Relaxed structures: P4/nmm SnO(001) on Ia-3 Lu2O3(100)

8 cells of SnO(001) on 1 of Lu2O3(100), with [1-10] along [001]; the film is strained by −4.7% and −4.7% in the plane and +4.2% along its normal. The learned potential PET-MAD placed the film on the substrate, for up to three pairs of terminations. DFT then relaxed up to 6 Å on each side of the interface, with the rest of the substrate held and the rest of the film rigid, and the same atoms of each slab alone.

The interface (64 Lu, 176 O and 80 Sn atoms), relaxed in r2SCAN+rVV10:
320
Lattice="10.2395 0 0 0 10.2395 0 0 0 60.48" pbc="T T F"
O 6.517 3.846 6.646
O 8.832 6.405 6.643
Lu 7.676 5.127 7.786
Lu 5.659 2.553 7.879
Lu 9.704 7.688 7.882
Lu 2.559 0.004 8.272
O 3.798 1.747 8.667
O 1.325 8.504 8.667
O 9.054 3.707 8.939
O 6.299 6.54 8.937
O 6.686 1.093 8.956
O 8.674 9.147 8.954
O 1.27 1.055 9.446
O 3.849 9.192 9.447
O 6.228 3.75 9.485
O 9.127 6.491 9.483
Lu 7.818 2.479 10.179
Lu 7.538 7.766 10.177
Lu 5.226 0.359 10.288
Lu 10.132 9.886 10.288
Lu 2.593 2.447 10.373
Lu 9.99 4.841 10.404
Lu 5.369 5.402 10.405
Lu 2.527 7.798 10.373
O 3.978 3.891 11.324
O 1.143 6.353 11.323
O 9.189 1.201 11.37
O 6.17 9.043 11.37
O 1.203 3.571 11.62
O 3.92 6.671 11.619
O 3.575 1.12 11.653
O 8.62 3.979 11.734
O 6.742 6.266 11.733
O 1.545 9.122 11.653
O 6.389 1.565 11.8
O 8.974 8.679 11.799
Lu 2.561 5.123 12.511
Lu 7.679 0.001 12.582
Lu 4.814 2.562 12.891
Lu 9.9 2.554 12.899
Lu 0.304 7.681 12.891
Lu 5.458 7.688 12.898
Lu 2.559 0 13.245
Lu 7.678 5.121 13.286
O 1.23 1.562 14.034
O 6.349 3.558 14.034
O 9.01 6.682 14.034
O 3.89 8.678 14.034
O 8.678 1.11 14.154
O 3.558 4.01 14.154
O 1.562 6.229 14.154
O 6.682 9.13 14.154
O 4.01 1.23 14.486
O 9.13 3.89 14.486
O 6.229 6.349 14.486
O 1.11 9.01 14.486
Lu 0 0.339 15.484
Lu 2.56 2.56 15.484
Lu 7.68 2.56 15.484
Lu 5.12 4.78 15.484
Lu 0 5.459 15.484
Lu 2.56 7.68 15.484
Lu 7.68 7.68 15.484
Lu 5.12 9.9 15.484
O 6.229 1.23 16.482
O 1.11 3.89 16.482
O 4.01 6.349 16.482
O 9.13 9.01 16.482
O 1.562 1.11 16.814
O 6.682 4.01 16.814
O 8.678 6.229 16.814
O 3.558 9.13 16.814
O 9.01 1.562 16.934
O 3.89 3.558 16.934
O 1.23 6.682 16.934
O 6.349 8.678 16.934
Lu 7.68 0 17.704
Lu 2.56 5.12 17.704
Lu 0.339 2.56 18.044
Lu 5.459 2.56 18.044
Lu 4.78 7.68 18.044
Lu 9.9 7.68 18.044
Lu 2.56 0 18.383
Lu 7.68 5.12 18.383
O 3.89 1.562 19.153
O 9.01 3.558 19.153
O 6.349 6.682 19.153
O 1.23 8.678 19.153
O 6.682 1.11 19.273
O 1.562 4.01 19.273
O 3.558 6.229 19.273
O 8.678 9.13 19.273
O 1.11 1.23 19.606
O 6.229 3.89 19.606
O 9.13 6.349 19.606
O 4.01 9.01 19.606
Lu 5.12 0.339 20.604
Lu 2.56 2.56 20.604
Lu 7.68 2.56 20.604
Lu 0 4.78 20.604
Lu 5.12 5.459 20.604
Lu 2.56 7.68 20.604
Lu 7.68 7.68 20.604
Lu 0 9.9 20.604
O 9.13 1.23 21.602
O 4.01 3.89 21.602
O 1.11 6.349 21.602
O 6.229 9.01 21.602
O 3.558 1.11 21.934
O 8.678 4.01 21.934
O 6.682 6.229 21.934
O 1.562 9.13 21.934
O 6.349 1.562 22.054
O 1.23 3.558 22.054
O 3.89 6.682 22.054
O 9.01 8.678 22.054
Lu 7.679 0 22.829
Lu 2.558 5.121 22.784
Lu 4.784 2.546 23.165
Lu 9.926 2.557 23.167
Lu 0.337 7.692 23.166
Lu 5.433 7.686 23.164
Lu 2.558 0.002 23.498
Lu 7.684 5.122 23.554
O 1.246 1.555 24.271
O 3.542 3.998 24.324
O 1.576 6.24 24.332
O 3.87 8.688 24.27
O 8.699 1.124 24.406
O 6.356 3.555 24.415
O 9.011 6.687 24.419
O 6.659 9.119 24.402
O 4.041 1.21 24.701
O 9.145 3.886 24.713
O 6.224 6.36 24.702
O 1.073 9.032 24.702
Lu 4.98 4.8 25.634
Lu 7.753 2.456 25.71
Lu 0.144 5.451 25.656
Lu 7.609 7.786 25.705
Lu 0.05 0.334 25.777
Lu 2.65 2.492 25.775
Lu 2.475 7.757 25.784
Lu 5.059 9.898 25.778
O 6.444 1.061 26.591
O 8.911 9.177 26.608
O 1.127 3.856 26.678
O 3.995 6.395 26.656
O 3.926 3.65 27.012
O 1.221 6.592 27.039
O 1.532 1.179 27.061
O 3.592 9.047 27.076
O 9.03 1.67 27.313
O 6.316 8.564 27.287
Lu 2.576 5.115 27.807
Lu 7.666 0.001 27.852
Lu 0.549 2.528 28.192
Lu 4.612 7.679 28.193
O 1.938 3.798 29.433
O 3.671 6.015 29.462
Sn 6.125 1.546 30.627
Sn 8.717 4.08 30.788
Sn 3.346 4.432 30.761
Sn 0.771 6.816 30.841
O 5.06 3.361 30.907
Sn 5.957 6.845 30.906
Sn 3.433 9.481 30.963
Sn 1.056 1.561 31.077
Sn 8.554 9.218 31.053
O 7.241 5.354 31.805
O 7.417 2.747 31.871
O 4.777 0.703 32.014
O 2.083 5.542 31.969
O 2.072 8.114 32.02
O 9.896 0.259 32.147
O 2.471 2.985 32.094
O 9.787 5.378 32.093
O 4.648 5.629 32.083
O 7.314 0.239 32.159
O 10.03 2.832 32.197
O 7.202 7.927 32.245
O 4.641 8.243 32.199
O 9.753 7.944 32.251
O 2.244 0.403 32.419
Sn 5.909 4.035 32.878
Sn 8.587 1.598 33.322
Sn 0.965 4.228 33.307
Sn 8.469 6.561 33.334
Sn 3.37 6.854 33.294
Sn 0.868 9.248 33.432
Sn 6 9.371 33.399
Sn 3.563 1.741 33.466
Sn 0.877 1.613 35.84
Sn 5.997 1.613 35.84
Sn 3.437 4.173 35.84
Sn 8.557 4.173 35.84
Sn 0.877 6.733 35.84
Sn 5.997 6.733 35.84
Sn 3.437 9.293 35.84
Sn 8.557 9.293 35.84
O 2.157 0.333 37.049
O 4.716 0.333 37.049
O 7.277 0.333 37.049
O 9.836 0.333 37.049
O 2.156 2.892 37.049
O 4.717 2.893 37.049
O 7.276 2.892 37.049
O 9.836 2.893 37.049
O 2.157 5.453 37.049
O 4.716 5.452 37.049
O 7.277 5.453 37.049
O 9.836 5.452 37.049
O 2.156 8.012 37.049
O 4.717 8.013 37.049
O 7.276 8.012 37.049
O 9.836 8.013 37.049
Sn 3.438 1.613 38.259
Sn 8.558 1.613 38.259
Sn 0.878 4.173 38.259
Sn 5.998 4.173 38.259
Sn 3.438 6.733 38.259
Sn 8.558 6.733 38.259
Sn 0.878 9.293 38.259
Sn 5.998 9.293 38.259
Sn 0.877 1.613 40.812
Sn 5.997 1.613 40.812
Sn 3.437 4.173 40.812
Sn 8.557 4.173 40.812
Sn 0.877 6.733 40.812
Sn 5.997 6.733 40.812
Sn 3.437 9.293 40.812
Sn 8.557 9.293 40.812
O 2.157 0.333 42.021
O 4.716 0.333 42.02
O 7.277 0.333 42.021
O 9.836 0.333 42.02
O 2.156 2.892 42.02
O 4.717 2.893 42.021
O 7.276 2.892 42.02
O 9.836 2.893 42.021
O 2.157 5.453 42.021
O 4.716 5.452 42.02
O 7.277 5.453 42.021
O 9.836 5.452 42.02
O 2.156 8.012 42.02
O 4.717 8.013 42.021
O 7.276 8.012 42.02
O 9.836 8.013 42.021
Sn 3.438 1.613 43.231
Sn 8.558 1.613 43.231
Sn 0.878 4.173 43.231
Sn 5.998 4.173 43.231
Sn 3.438 6.733 43.231
Sn 8.558 6.733 43.231
Sn 0.878 9.293 43.231
Sn 5.998 9.293 43.231
Sn 0.877 1.613 45.784
Sn 5.997 1.613 45.784
Sn 3.437 4.173 45.784
Sn 8.557 4.173 45.784
Sn 0.877 6.733 45.784
Sn 5.997 6.733 45.784
Sn 3.437 9.293 45.784
Sn 8.557 9.293 45.784
O 2.157 0.333 46.993
O 4.716 0.333 46.992
O 7.277 0.333 46.993
O 9.836 0.333 46.992
O 2.156 2.892 46.992
O 4.717 2.893 46.993
O 7.276 2.892 46.992
O 9.836 2.893 46.993
O 2.157 5.453 46.993
O 4.716 5.452 46.992
O 7.277 5.453 46.993
O 9.836 5.452 46.992
O 2.156 8.012 46.992
O 4.717 8.013 46.993
O 7.276 8.012 46.992
O 9.836 8.013 46.993
Sn 3.438 1.613 48.203
Sn 8.558 1.613 48.203
Sn 0.878 4.173 48.203
Sn 5.998 4.173 48.203
Sn 3.438 6.733 48.203
Sn 8.558 6.733 48.203
Sn 0.878 9.293 48.203
Sn 5.998 9.293 48.203
Sn 0.875 1.623 50.998
Sn 5.995 1.623 50.998
Sn 3.435 4.183 50.998
Sn 8.554 4.183 50.998
Sn 0.875 6.743 50.998
Sn 5.995 6.743 50.998
Sn 3.435 9.303 50.998
Sn 8.554 9.303 50.998
O 2.153 0.343 52.205
O 4.712 0.343 52.206
O 7.273 0.343 52.205
O 9.832 0.343 52.206
O 2.152 2.903 52.206
O 4.713 2.903 52.205
O 7.272 2.903 52.206
O 9.833 2.903 52.205
O 2.153 5.463 52.205
O 4.712 5.463 52.206
O 7.273 5.463 52.205
O 9.832 5.463 52.206
O 2.152 8.023 52.206
O 4.713 8.023 52.205
O 7.272 8.023 52.206
O 9.833 8.023 52.205
Sn 3.434 1.624 53.429
Sn 8.554 1.624 53.429
Sn 0.875 4.184 53.429
Sn 5.994 4.184 53.429
Sn 3.434 6.743 53.429
Sn 8.554 6.743 53.429
Sn 0.875 9.303 53.429
Sn 5.994 9.303 53.429

The strained slab of P4/nmm SnO(001) alone (80 O and 80 Sn atoms), relaxed in r2SCAN+rVV10:
160
Lattice="10.2395 0 0 0 10.2395 0 0 0 35.84" pbc="T T F"
Sn 0.876 1.638 6.565
Sn 5.996 1.638 6.565
Sn 3.436 4.199 6.564
Sn 8.556 4.198 6.565
Sn 0.876 6.758 6.563
Sn 5.996 6.758 6.564
Sn 3.436 9.317 6.565
Sn 8.556 9.317 6.565
O 2.156 0.358 7.779
O 4.716 0.358 7.779
O 7.276 0.358 7.778
O 9.835 0.357 7.778
O 2.156 2.918 7.779
O 4.715 2.918 7.779
O 7.276 2.918 7.779
O 9.836 2.918 7.779
O 2.155 5.478 7.778
O 4.716 5.477 7.778
O 7.276 5.478 7.779
O 9.836 5.479 7.779
O 2.156 8.037 7.778
O 4.716 8.038 7.778
O 7.276 8.037 7.778
O 9.835 8.037 7.778
Sn 3.436 1.638 8.99
Sn 8.556 1.638 8.989
Sn 0.876 4.198 8.989
Sn 5.996 4.198 8.989
Sn 3.436 6.757 8.989
Sn 8.556 6.758 8.989
Sn 0.876 9.317 8.989
Sn 5.996 9.317 8.989
Sn 0.879 1.632 11.737
Sn 5.998 1.632 11.737
Sn 3.439 4.192 11.737
Sn 8.558 4.192 11.737
Sn 0.879 6.751 11.737
Sn 5.998 6.751 11.737
Sn 3.439 9.311 11.737
Sn 8.558 9.311 11.737
O 2.158 0.352 12.947
O 4.718 0.351 12.946
O 7.278 0.352 12.947
O 9.838 0.351 12.946
O 2.158 2.911 12.946
O 4.718 2.911 12.947
O 7.278 2.911 12.946
O 9.838 2.911 12.947
O 2.158 5.471 12.947
O 4.718 5.471 12.946
O 7.278 5.471 12.947
O 9.838 5.471 12.946
O 2.158 8.03 12.946
O 4.718 8.031 12.947
O 7.278 8.03 12.946
O 9.838 8.031 12.947
Sn 3.439 1.631 14.157
Sn 8.559 1.631 14.157
Sn 0.88 4.191 14.157
Sn 5.999 4.191 14.157
Sn 3.439 6.751 14.157
Sn 8.559 6.751 14.157
Sn 0.88 9.311 14.157
Sn 5.999 9.311 14.157
Sn 0.879 1.632 16.709
Sn 5.998 1.632 16.709
Sn 3.439 4.192 16.709
Sn 8.558 4.192 16.709
Sn 0.879 6.751 16.709
Sn 5.998 6.751 16.709
Sn 3.439 9.311 16.709
Sn 8.558 9.311 16.709
O 2.158 0.352 17.919
O 4.718 0.351 17.918
O 7.278 0.352 17.919
O 9.838 0.351 17.918
O 2.158 2.911 17.918
O 4.718 2.911 17.919
O 7.278 2.911 17.918
O 9.838 2.911 17.919
O 2.158 5.471 17.919
O 4.718 5.471 17.918
O 7.278 5.471 17.919
O 9.838 5.471 17.918
O 2.158 8.03 17.918
O 4.718 8.031 17.919
O 7.278 8.03 17.918
O 9.838 8.031 17.919
Sn 3.439 1.631 19.128
Sn 8.559 1.631 19.128
Sn 0.88 4.191 19.128
Sn 5.999 4.191 19.128
Sn 3.439 6.751 19.128
Sn 8.559 6.751 19.128
Sn 0.88 9.311 19.128
Sn 5.999 9.311 19.128
Sn 0.879 1.632 21.681
Sn 5.998 1.632 21.681
Sn 3.439 4.192 21.681
Sn 8.558 4.192 21.681
Sn 0.879 6.751 21.681
Sn 5.998 6.751 21.681
Sn 3.439 9.311 21.681
Sn 8.558 9.311 21.681
O 2.158 0.352 22.89
O 4.718 0.351 22.89
O 7.278 0.352 22.89
O 9.838 0.351 22.89
O 2.158 2.911 22.89
O 4.718 2.911 22.89
O 7.278 2.911 22.89
O 9.838 2.911 22.89
O 2.158 5.471 22.89
O 4.718 5.471 22.89
O 7.278 5.471 22.89
O 9.838 5.471 22.89
O 2.158 8.03 22.89
O 4.718 8.031 22.89
O 7.278 8.03 22.89
O 9.838 8.031 22.89
Sn 3.439 1.631 24.1
Sn 8.559 1.631 24.1
Sn 0.88 4.191 24.1
Sn 5.999 4.191 24.1
Sn 3.439 6.751 24.1
Sn 8.559 6.751 24.1
Sn 0.88 9.311 24.1
Sn 5.999 9.311 24.1
Sn 0.876 1.641 26.895
Sn 5.996 1.641 26.895
Sn 3.436 4.201 26.895
Sn 8.556 4.201 26.895
Sn 0.876 6.761 26.895
Sn 5.996 6.761 26.895
Sn 3.436 9.321 26.895
Sn 8.556 9.321 26.895
O 2.155 0.361 28.103
O 4.713 0.361 28.103
O 7.275 0.361 28.103
O 9.833 0.361 28.103
O 2.154 2.921 28.103
O 4.715 2.921 28.103
O 7.273 2.921 28.103
O 9.835 2.921 28.103
O 2.155 5.481 28.103
O 4.713 5.481 28.103
O 7.275 5.481 28.103
O 9.833 5.481 28.103
O 2.154 8.041 28.103
O 4.715 8.041 28.103
O 7.273 8.041 28.103
O 9.835 8.041 28.103
Sn 3.436 1.642 29.327
Sn 8.556 1.642 29.327
Sn 0.876 4.202 29.327
Sn 5.996 4.202 29.327
Sn 3.436 6.762 29.327
Sn 8.556 6.762 29.327
Sn 0.876 9.322 29.327
Sn 5.996 9.322 29.327
